Relaxed surfaces of ZnCd4Te5 (I-4)

Miller indices refer to the conventional cell with roughly a = 10.2 Å, c = 6.4 Å. A slab's termination, or an adsorbate's site, needn't be the most stable one. Unless it was free, the lattice is the bulk crystal's, which may come from another functional.

A (120) slab with O added as an adsorbate (16 Cd, 1 O, 20 Te and 4 Zn atoms), relaxed in r2SCAN+rVV10 with the first 20 atoms held:
41
Lattice="6.4348 0 0 0 22.7047 0 0 0 21.399" pbc="T T F"
Te 1.583 4.571 5.692
Te 1.634 22.671 5.726
Te 1.722 9.255 5.781
Te 1.748 13.514 5.814
Te 1.474 18.119 5.958
Cd 2.863 2.289 6.606
Cd 2.863 6.859 6.6
Zn 2.899 11.372 6.685
Cd 2.897 15.868 6.735
Cd 2.882 20.393 6.705
Cd 0.17 4.512 8.102
Cd 0.142 9.144 8.078
Cd 0.167 13.614 8.117
Cd 0.173 22.686 8.106
Zn 0.163 18.159 8.207
Te 4.978 6.822 8.386
Te 4.861 11.38 8.364
Te 5.052 20.327 8.438
Te 4.913 2.247 8.473
Te 5.068 15.986 8.459
Te 1.854 4.446 10.442
Te 1.8 8.973 10.415
Te 1.676 18.247 10.414
Te 1.829 0.132 10.454
Te 1.663 13.646 10.578
Zn 3.384 2.285 10.69
Cd 3.48 6.752 10.795
Cd 3.319 11.331 10.845
Cd 3.321 15.952 10.76
Cd 3.398 20.494 10.79
Cd 6.107 0.107 12.188
Cd 6.141 4.536 12.182
Zn 0.016 8.768 12.249
Cd 5.928 13.895 12.292
Cd 6.061 18.305 12.259
O 6.399 10.524 12.846
Te 4.667 2.34 12.958
Te 5.004 6.883 13.132
Te 4.798 11.537 13.231
Te 4.652 16.139 13.217
Te 4.819 20.584 13.191

A (120) slab with O added as an adsorbate (16 Cd, 1 O, 20 Te and 4 Zn atoms), relaxed in r2SCAN+rVV10 with the first 20 atoms held:
41
Lattice="6.4348 0 0 0 22.7047 0 0 0 21.399" pbc="T T F"
Te 1.583 4.571 5.692
Te 1.634 22.671 5.726
Te 1.722 9.255 5.781
Te 1.748 13.514 5.814
Te 1.474 18.119 5.958
Cd 2.863 2.289 6.606
Cd 2.863 6.859 6.6
Zn 2.899 11.372 6.685
Cd 2.897 15.868 6.735
Cd 2.882 20.393 6.705
Cd 0.17 4.512 8.102
Cd 0.142 9.144 8.078
Cd 0.167 13.614 8.117
Cd 0.173 22.686 8.106
Zn 0.163 18.159 8.207
Te 4.978 6.822 8.386
Te 4.861 11.38 8.364
Te 5.052 20.327 8.438
Te 4.913 2.247 8.473
Te 5.068 15.986 8.459
Te 1.987 4.425 10.329
Te 1.686 18.226 10.422
Te 1.823 0.109 10.468
Te 1.742 13.699 10.502
Te 1.554 9.135 10.589
Zn 3.415 2.246 10.671
Cd 3.328 6.905 10.82
Cd 3.298 11.353 10.785
Cd 3.396 15.985 10.796
Cd 3.398 20.471 10.79
Cd 6.374 4.112 12.139
Cd 6.102 -0.001 12.202
Zn 5.98 9.411 12.202
Cd 6.065 13.765 12.269
Cd 6.089 18.212 12.291
O 0.037 6.149 12.61
Te 4.64 2.232 12.982
Te 4.95 7.227 13.097
Te 4.806 11.47 13.137
Te 4.759 15.991 13.234
Te 4.812 20.483 13.201

A (120) slab with S added as an adsorbate (16 Cd, 1 S, 20 Te and 4 Zn atoms), relaxed in r2SCAN+rVV10 with the first 20 atoms held:
41
Lattice="6.4348 0 0 0 22.7047 0 0 0 21.399" pbc="T T F"
Te 1.583 4.571 5.692
Te 1.634 22.671 5.726
Te 1.722 9.255 5.781
Te 1.748 13.514 5.814
Te 1.474 18.119 5.958
Cd 2.863 2.289 6.606
Cd 2.863 6.859 6.6
Zn 2.899 11.372 6.685
Cd 2.897 15.868 6.735
Cd 2.882 20.393 6.705
Cd 0.17 4.512 8.102
Cd 0.142 9.144 8.078
Cd 0.167 13.614 8.117
Cd 0.173 22.686 8.106
Zn 0.163 18.159 8.207
Te 4.978 6.822 8.386
Te 4.861 11.38 8.364
Te 5.052 20.327 8.438
Te 4.913 2.247 8.473
Te 5.068 15.986 8.459
Te 1.831 0.138 10.45
Te 1.848 4.459 10.441
Te 1.724 8.961 10.447
Te 1.684 18.236 10.405
Te 1.689 13.582 10.576
Zn 3.378 2.296 10.688
Cd 3.47 6.77 10.787
Cd 3.362 11.228 10.812
Cd 3.31 15.927 10.767
Cd 3.392 20.494 10.788
Cd 6.104 0.131 12.179
Cd 6.125 4.586 12.178
Cd 6.063 18.31 12.245
Cd 5.937 13.866 12.254
Zn 0.104 8.852 12.468
Te 4.668 2.366 12.946
Te 4.984 6.933 13.121
Te 4.684 16.123 13.198
Te 4.829 20.593 13.176
Te 4.572 11.655 13.332
S 0.355 10.738 13.643

A (120) slab with S added as an adsorbate (16 Cd, 1 S, 20 Te and 4 Zn atoms), relaxed in r2SCAN+rVV10 with the first 20 atoms held:
41
Lattice="6.4348 0 0 0 22.7047 0 0 0 21.399" pbc="T T F"
Te 1.583 4.571 5.692
Te 1.634 22.671 5.726
Te 1.722 9.255 5.781
Te 1.748 13.514 5.814
Te 1.474 18.119 5.958
Cd 2.863 2.289 6.606
Cd 2.863 6.859 6.6
Zn 2.899 11.372 6.685
Cd 2.897 15.868 6.735
Cd 2.882 20.393 6.705
Cd 0.17 4.512 8.102
Cd 0.142 9.144 8.078
Cd 0.167 13.614 8.117
Cd 0.173 22.686 8.106
Zn 0.163 18.159 8.207
Te 4.978 6.822 8.386
Te 4.861 11.38 8.364
Te 5.052 20.327 8.438
Te 4.913 2.247 8.473
Te 5.068 15.986 8.459
Te 1.862 0.088 10.394
Te 1.79 4.45 10.434
Te 1.701 18.227 10.442
Te 1.662 9.032 10.534
Te 1.765 13.624 10.515
Zn 3.361 2.282 10.617
Cd 3.411 6.779 10.808
Cd 3.351 11.286 10.821
Cd 3.376 15.946 10.796
Cd 3.445 20.474 10.798
Zn 6.137 9.06 12.221
Cd 6.078 13.61 12.3
Cd 6.089 18.223 12.318
Cd 6.43 0.04 12.443
Cd 6.224 4.526 12.378
Te 3.947 2.683 13.116
Te 4.995 6.914 13.112
Te 4.956 11.194 13.102
Te 4.81 15.92 13.197
Te 4.884 20.583 13.195
S 6.318 2.227 13.673

A (120) slab with S added as an adsorbate (16 Cd, 1 S, 20 Te and 4 Zn atoms), relaxed in r2SCAN+rVV10 with the first 20 atoms held:
41
Lattice="6.4348 0 0 0 22.7047 0 0 0 21.399" pbc="T T F"
Te 1.583 4.571 5.692
Te 1.634 22.671 5.726
Te 1.722 9.255 5.781
Te 1.748 13.514 5.814
Te 1.474 18.119 5.958
Cd 2.863 2.289 6.606
Cd 2.863 6.859 6.6
Zn 2.899 11.372 6.685
Cd 2.897 15.868 6.735
Cd 2.882 20.393 6.705
Cd 0.17 4.512 8.102
Cd 0.142 9.144 8.078
Cd 0.167 13.614 8.117
Cd 0.173 22.686 8.106
Zn 0.163 18.159 8.207
Te 4.978 6.822 8.386
Te 4.861 11.38 8.364
Te 5.052 20.327 8.438
Te 4.913 2.247 8.473
Te 5.068 15.986 8.459
Te 1.851 4.392 10.423
Te 1.696 18.208 10.419
Te 1.835 0.121 10.465
Te 1.775 13.643 10.494
Te 1.551 9.086 10.568
Zn 3.422 2.261 10.68
Cd 3.269 6.798 10.656
Cd 3.395 15.947 10.799
Cd 3.391 20.465 10.791
Cd 3.351 11.3 10.854
Cd 6.105 0.062 12.202
Zn 5.989 9.18 12.233
Cd 6.116 13.69 12.295
Cd 6.096 18.204 12.295
Cd 6.385 4.44 12.461
S 4.315 7.667 12.791
Te 4.679 2.332 12.957
Te 4.931 11.354 13.153
Te 4.799 15.947 13.212
Te 4.841 20.51 13.178
Te 6.295 6.77 13.952

A (120) slab (16 Cd, 20 Te and 4 Zn atoms), relaxed in r2SCAN+rVV10 with the first 20 atoms held:
40
Lattice="6.4348 0 0 0 22.7047 0 0 0 21.399" pbc="T T F"
Te 1.583 4.571 5.692
Te 1.634 22.671 5.726
Te 1.722 9.255 5.781
Te 1.748 13.514 5.814
Te 1.474 18.119 5.958
Cd 2.863 2.289 6.606
Cd 2.863 6.859 6.6
Zn 2.899 11.372 6.685
Cd 2.897 15.868 6.735
Cd 2.882 20.393 6.705
Cd 0.17 4.512 8.102
Cd 0.142 9.144 8.078
Cd 0.167 13.614 8.117
Cd 0.173 22.686 8.106
Zn 0.163 18.159 8.207
Te 4.978 6.822 8.386
Te 4.861 11.38 8.364
Te 5.052 20.327 8.438
Te 4.913 2.247 8.473
Te 5.068 15.986 8.459
Te 1.851 4.446 10.439
Te 1.695 18.184 10.426
Te 1.835 0.102 10.461
Te 1.64 9.051 10.535
Te 1.761 13.606 10.512
Zn 3.378 2.271 10.692
Cd 3.383 6.819 10.781
Cd 3.359 11.283 10.819
Cd 3.385 15.918 10.795
Cd 3.393 20.448 10.793
Cd 6.1 0.036 12.193
Cd 6.118 4.559 12.164
Zn 6.113 9.056 12.218
Cd 6.082 13.574 12.298
Cd 6.082 18.14 12.294
Te 4.693 2.31 12.939
Te 4.962 6.912 13.084
Te 4.94 11.178 13.115
Te 4.799 15.859 13.205
Te 4.852 20.463 13.173
